Relaxed structures from a DFT study of the aqueous equilibrium [Ir(OH)4(H2O)2]⁻ ⇌ [Ir(OH)5(H2O)]²⁻ + H⁺

They can include metastable forms and fragments. Learned potentials proposed many of the starting structures.

A dissolved species (7 H, 1 Ir and 6 O atoms, charge -2, singlet), relaxed in B3LYP-D4 in a continuum of water:
14
pbc="F F F"
Ir 0.027 0.003 -0.142
O -2.002 -0.111 0.309
O -0.066 -1.896 -0.995
O 2.057 0.04 -0.604
O 0.392 -0.999 1.727
O 0.173 1.867 0.766
O -0.353 0.947 -1.901
H -0.425 -0.971 2.257
H -1.001 -2.133 -1.079
H 0.025 2.514 0.06
H 0.512 1.06 -2.324
H -2.272 0.765 0.622
H 2.409 0.86 -0.228
H 0.523 -1.945 1.531

A dissolved species (7 H, 1 Ir and 6 O atoms, charge -2, singlet), relaxed in B3LYP-D4 in a continuum of water:
14
pbc="F F F"
Ir 0.148 -0.005 0.039
O 1.084 1.855 0.069
O 1.904 -0.961 -0.326
O -0.802 -1.855 0.083
O 0.385 -0.108 2.108
O -1.692 1.043 0.423
O -0.134 0.158 -2.013
H 0.645 -0.253 -2.418
H -1.904 0.946 1.369
H 1.683 -1.905 -0.347
H 1.174 2.129 -0.856
H 0.12 -0.997 2.386
H -1.089 -2.042 -0.823
H -1.522 1.995 0.307

A dissolved species (7 H, 1 Ir and 6 O atoms, charge -2, singlet), relaxed in B3LYP-D4 in a continuum of water:
14
pbc="F F F"
Ir 0.072 0.117 -0.042
O -0.675 -1.813 -0.637
O -1.784 0.591 0.768
O -0.619 0.786 -1.891
O 0.702 -0.614 1.799
O 0.803 1.936 0.498
O 1.904 -0.349 -0.923
H -0.947 -1.733 -1.569
H -1.736 0.366 1.709
H 0.147 0.855 -2.48
H 0.056 2.416 0.885
H 1.098 0.142 2.258
H 2.476 -0.684 -0.218
H -1.497 -2.016 -0.157

A dissolved species (7 H, 1 Ir and 6 O atoms, charge -2, singlet), relaxed in B3LYP-D4 in a continuum of water:
14
pbc="F F F"
Ir 0.114 -0.1 0.146
O -1.808 0.439 -0.425
O -0.445 -0.127 2.101
O 2.056 -0.639 0.697
O 0.69 1.9 0.201
O 0.745 -0.065 -1.913
O -0.414 -2.11 0.019
H -0.111 2.442 0.164
H -1.363 0.183 2.118
H -0.02 -0.16 -2.506
H -0.692 -2.365 0.912
H 2.481 0.153 1.056
H -2.317 -0.384 -0.48
H 1.083 0.833 -2.088

A dissolved species (7 H, 1 Ir and 6 O atoms, charge -2, singlet), relaxed in B3LYP-D4 in a continuum of water:
14
pbc="F F F"
Ir -0.218 0.129 0.052
O 1.517 -1.076 0.456
O 0.338 1.365 1.634
O -1.158 -1.116 1.431
O -1.903 1.219 -0.296
O -0.8 -1.122 -1.511
O 0.785 1.393 -1.261
H 2.19 -0.555 0.929
H 1.216 -1.74 1.104
H 0.749 2.155 1.253
H -1.66 -1.77 0.923
H -1.635 1.896 -0.935
H -0.109 -1.788 -1.633
H 0.689 1.01 -2.145

A dissolved species (7 H, 1 Ir and 6 O atoms, charge -2, singlet), relaxed in B3LYP-D4 in a continuum of water:
14
pbc="F F F"
Ir -0.207 0.133 0.03
O 1.572 -0.933 0.596
O 0.304 1.438 1.573
O -1.37 -0.983 1.359
O -1.882 1.182 -0.457
O -0.675 -1.195 -1.5
O 0.954 1.265 -1.273
H 2.236 -0.883 -0.114
H 1.959 -0.426 1.333
H 0.745 2.201 1.172
H -0.802 -1.657 1.759
H -2.28 0.693 -1.193
H -1.252 -1.868 -1.109
H 0.699 1.033 -2.177

A dissolved species with 12 outer waters (31 H, 1 Ir and 18 O atoms, charge -2, singlet), relaxed in B3LYP-D4 in a continuum of water:
50
pbc="F F F"
Ir -0.288 0.408 -0.046
O -2.351 0.656 -0.119
O -0.472 -1.217 -1.334
O 1.771 0.141 0.033
O -0.447 -0.749 1.72
O -0.134 2.028 1.244
O -0.132 1.607 -1.701
H -1.383 -0.725 2.047
H -0.955 -0.882 -2.109
H -0.24 2.838 0.717
H 0.779 1.531 -2.037
H -2.692 0.168 -0.883
H 2.116 0.673 0.773
H -0.179 -1.708 1.646
O 5.212 -2.567 0.648
H 4.242 -2.507 0.453
H 5.3 -3.345 1.217
O -1.771 0.516 -3.444
H -1.305 0.439 -4.289
H -1.125 0.992 -2.832
O 2.549 -2.344 0.118
H 2.272 -1.368 0.151
H 2.313 -2.593 -0.807
O 2.227 1.935 2.367
H 1.297 2.019 1.979
H 2.122 1.367 3.144
O 0.347 -3.292 1.459
H 1.173 -3.052 0.969
H -0.323 -3.489 0.761
O -1.602 -3.402 -0.493
H -2.437 -3.176 -0.056
H -1.229 -2.518 -0.828
O -0.805 4.06 -0.906
H -0.505 3.18 -1.276
H -1.726 3.87 -0.623
O -3.039 -0.18 2.281
H -2.747 0.625 2.769
H -2.929 0.105 1.324
O 1.489 -2.59 -2.42
H 1.096 -3.447 -2.641
H 0.733 -2.049 -2.023
O -1.855 2.166 3.222
H -1.182 2.122 2.467
H -1.332 2.076 4.031
O 2.701 0.935 -2.275
H 3.282 1.696 -2.13
H 2.421 0.638 -1.35
O -3.307 3.101 -0.06
H -2.964 2.151 -0.113
H -3.986 3.163 -0.747

A dissolved species with 12 outer waters (31 H, 1 Ir and 18 O atoms, charge -2, singlet), relaxed in B3LYP-D4 in a continuum of water:
50
pbc="F F F"
Ir -0.064 -0.517 0.501
O -2.028 -0.714 1.16
O -0.333 -2.103 -0.82
O 1.906 -0.372 -0.141
O 0.615 -1.824 2.026
O 0.25 1.051 1.826
O -0.722 0.767 -0.953
H -0.111 -1.938 2.696
H -1.288 -2.273 -0.886
H 0.046 1.89 1.38
H -0.006 0.841 -1.606
H -2.411 0.173 1.242
H 2.389 0.145 0.525
H 0.79 -2.714 1.619
O 3.317 -2.569 -0.396
H 3.503 -2.665 -1.341
H 2.774 -1.717 -0.319
O 1.042 -3.958 0.425
H 0.445 -3.362 -0.127
H 1.937 -3.657 0.147
O -1.584 -1.668 3.575
H -1.273 -0.846 4.019
H -1.898 -1.322 2.683
O -3.36 -2.004 -0.743
H -2.93 -1.538 0.033
H -3.287 -1.327 -1.451
O -0.468 3.257 -0.178
H -0.664 2.305 -0.449
H 0.293 3.47 -0.761
O -2.658 4.73 -0.867
H -1.852 4.195 -0.644
H -2.74 4.659 -1.829
O 0.417 -1.55 -3.281
H 0.972 -2.29 -3.566
H 0.135 -1.78 -2.336
O 1.93 0.682 -2.527
H 2.004 0.315 -1.588
H 1.426 -0.028 -2.986
O -0.601 0.844 4.299
H -0.277 0.958 3.348
H 0.201 0.856 4.841
O -2.786 0.145 -2.471
H -2.01 0.397 -1.878
H -3.428 0.862 -2.364
O 1.643 3.373 -2.059
H 1.685 2.416 -2.307
H 1.391 3.832 -2.874
O 2.831 1.112 2.323
H 1.831 1.11 2.187
H 3.004 0.348 2.893

A dissolved species with 12 outer waters (31 H, 1 Ir and 18 O atoms, charge -2, singlet), relaxed in B3LYP-D4 in a continuum of water:
50
pbc="F F F"
Ir -0.254 0.24 0.092
O -2.316 0.12 0.34
O -0.232 -1.703 -0.663
O 1.804 0.303 -0.195
O 0.071 -0.541 2.04
O -0.238 2.152 0.893
O -0.592 1.046 -1.762
H -0.815 -0.649 2.486
H -1.147 -1.956 -0.863
H -0.837 2.705 0.363
H 0.259 1.336 -2.123
H -2.685 1.007 0.22
H 2.144 1.112 0.225
H 0.439 -1.461 1.948
O -2.954 1.626 4.267
H -2.932 1.534 5.232
H -2.062 1.989 4.02
O 1.072 -1.98 -2.92
H 0.568 -1.89 -2.047
H 1.535 -1.115 -3.001
O -0.524 2.519 3.462
H 0.138 1.934 3.858
H -0.443 2.36 2.463
O 3.343 -1.799 0.373
H 3.389 -2.301 -0.47
H 2.78 -0.994 0.165
O 3.294 -3.276 -2.038
H 2.455 -2.879 -2.397
H 3.069 -4.197 -1.838
O -3.228 -1.547 -1.547
H -2.945 -0.893 -0.846
H -2.702 -1.287 -2.334
O -2.124 3.133 -1.24
H -1.808 3.891 -1.753
H -1.541 2.363 -1.522
O 0.988 -2.969 1.292
H 1.908 -2.686 1.081
H 0.476 -2.631 0.494
O 2.234 3.019 0.914
H 2.482 3.067 1.849
H 1.26 2.756 0.918
O 2.346 0.49 -2.734
H 3.307 0.489 -2.852
H 2.193 0.44 -1.731
O -1.492 -0.617 -3.609
H -1.172 0.044 -2.922
H -0.749 -1.248 -3.646
O -2.487 -0.723 2.813
H -2.711 0.049 3.379
H -2.564 -0.38 1.868

A dissolved species with 12 outer waters (31 H, 1 Ir and 18 O atoms, charge -2, singlet), relaxed in B3LYP-D4 in a continuum of water:
50
pbc="F F F"
Ir -0.267 0.088 0.358
O -2.329 0.181 0.624
O -0.428 -1.864 -0.332
O 1.777 -0.018 0.012
O -0.108 -0.746 2.295
O -0.054 2.004 1.127
O -0.478 0.889 -1.515
H -0.899 -0.486 2.833
H -1.369 -2.065 -0.452
H -0.378 2.642 0.47
H 0.417 1.025 -1.862
H -2.612 1.069 0.361
H 2.18 0.804 0.33
H 0.705 -0.456 2.795
O 2.353 2.3 2.081
H 2.418 3.122 2.588
H 1.414 2.279 1.702
O 3.002 -1.875 1.435
H 2.337 -2.599 1.409
H 2.576 -1.174 0.854
O 2.229 -0.098 3.438
H 2.646 -0.754 2.83
H 2.365 0.779 3.002
O 0.858 -3.659 1.089
H 0.33 -2.989 0.545
H 1.072 -4.372 0.469
O -1.633 0.532 -5.744
H -0.713 0.723 -5.976
H -1.582 0.085 -4.86
O -3.395 -1.447 -1.226
H -2.848 -1.245 -2.014
H -3.049 -0.82 -0.529
O -1.167 2.586 3.438
H -0.44 2.564 4.078
H -0.736 2.371 2.549
O 2.579 -0.488 -2.448
H 3.483 -0.83 -2.38
H 2.298 -0.292 -1.497
O -2.483 0.134 3.265
H -2.572 0.16 2.264
H -2.123 1.026 3.477
O -1.57 -0.69 -3.306
H -1.192 -0.042 -2.631
H -0.888 -1.4 -3.299
O 0.57 -2.427 -2.718
H 0.205 -2.251 -1.798
H 1.331 -1.807 -2.765
O -1.564 3.271 -1.193
H -1.155 2.373 -1.389
H -1.114 3.887 -1.788

A dissolved species with 12 outer waters (31 H, 1 Ir and 18 O atoms, charge -2, singlet), relaxed in B3LYP-D4 in a continuum of water:
50
pbc="F F F"
Ir -0.654 -0.008 0.34
O -2.734 0.008 0.427
O -0.718 -1.963 -0.376
O 1.424 -0.077 0.313
O -0.564 -0.725 2.336
O -0.543 1.921 1.099
O -0.758 0.729 -1.571
H -1.444 -0.553 2.767
H -1.636 -2.18 -0.614
H -0.285 2.526 0.386
H -0.239 1.554 -1.574
H -3.061 0.734 -0.131
H 1.724 0.443 1.077
H -0.414 -1.706 2.328
O -0.104 -3.315 1.739
H 0.852 -3.467 1.718
H -0.326 -2.881 0.844
O -3.658 -2.156 -0.708
H -3.975 -2.736 -0.001
H -3.36 -1.309 -0.24
O 1.613 1.885 2.638
H 1.392 1.292 3.371
H 0.773 1.929 2.086
O -3.146 1.807 -1.904
H -2.226 1.403 -1.823
H -3.019 2.748 -1.713
O 0.808 -0.463 -3.389
H 1.003 -1.347 -2.998
H 0.156 -0.064 -2.742
O -3.044 0.09 3.028
H -2.792 1.02 3.226
H -3.073 0.086 2.021
O 1.167 -2.859 -1.996
H 0.4 -2.552 -1.423
H 1.938 -2.715 -1.402
O 3.059 -2.151 -0.039
H 3.783 -1.708 -0.529
H 2.421 -1.404 0.161
O 2.598 0.968 -1.762
H 2.155 0.576 -0.932
H 2.097 0.527 -2.486
O -2.103 2.732 3.046
H -1.506 2.467 2.276
H -1.495 2.989 3.755
O 4.872 -0.543 -1.564
H 4.092 0.054 -1.708
H 5.052 -0.933 -2.432
O 0.952 3.137 -1.31
H 0.9 3.723 -2.079
H 1.645 2.469 -1.539

A dissolved species with 12 outer waters (31 H, 1 Ir and 18 O atoms, charge -2, singlet), relaxed in B3LYP-D4 in a continuum of water:
50
pbc="F F F"
Ir 0.057 -0.005 0.485
O -1.972 -0.459 0.539
O 0.291 -1.838 -0.472
O 2.095 0.379 0.412
O 0.396 -1.01 2.326
O -0.166 1.783 1.505
O -0.246 1.007 -1.269
H -0.464 -1.407 2.635
H -0.581 -2.258 -0.48
H -0.276 2.487 0.849
H 0.615 1.336 -1.58
H -2.514 0.348 0.6
H 2.313 0.945 1.172
H 0.997 -1.774 2.134
O 3.908 -1.501 -0.014
H 3.859 -1.524 -0.993
H 3.243 -0.783 0.212
O 3.456 -1.014 -2.833
H 3.283 -0.082 -2.571
H 2.548 -1.381 -2.975
O 0.895 -2.007 -3.024
H 0.708 -1.965 -2.034
H 0.189 -1.426 -3.378
O -1.354 -0.273 -3.33
H -0.923 0.236 -2.583
H -1.998 -0.838 -2.848
O -3.743 1.923 0.762
H -3.286 2.042 1.626
H -3.149 2.344 0.096
O 1.875 -3.053 1.223
H 2.727 -2.679 0.91
H 1.242 -2.715 0.516
O -2.958 -1.734 -1.548
H -3.912 -1.564 -1.553
H -2.605 -1.238 -0.741
O -2.223 1.965 3.101
H -1.4 1.902 2.512
H -2.135 2.808 3.57
O -2.008 2.94 -1.14
H -2.424 2.984 -2.013
H -1.316 2.205 -1.211
O 2.637 1.477 -1.864
H 3.172 2.277 -1.758
H 2.489 1.112 -0.925
O 2.067 2.183 2.84
H 1.181 2.066 2.374
H 2.039 1.561 3.582
O -2.134 -1.78 2.75
H -2.301 -2.712 2.546
H -2.194 -1.29 1.857
